Relaxed surfaces of Ti5N10Sc2Ge2 (P-3m1)

Miller indices refer to the conventional cell with roughly a = 3.1 Å, c = 24.4 Å. A slab's termination, or an adsorbate's site, needn't be the most stable one. Unless it was free, the lattice is the bulk crystal's, which may come from another functional.

A (0001) slab (2 Ge, 10 N, 2 Sc and 5 Ti atoms), relaxed in r2SCAN+rVV10:
19
Lattice="3.0434 0 0 -1.5217 2.6356 0 0 0 36.8483" pbc="T T F"
N 1.522 0.879 7.435
Ge 0 1.757 8.017
N 0 1.757 9.874
Ti 0 0 10.937
N 1.522 0.879 12.159
Sc 0 1.757 13.49
N 0 0 14.828
Ti 1.522 0.879 16.023
N 0 1.757 17.218
Ti 0 0 18.424
N 1.522 0.879 19.631
Ti 0 1.757 20.825
N 0 0 22.02
Sc 1.522 0.879 23.358
N 0 1.757 24.69
Ti 0 0 25.912
N 1.522 0.879 26.975
Ge 1.522 0.879 28.832
N 0 1.757 29.414
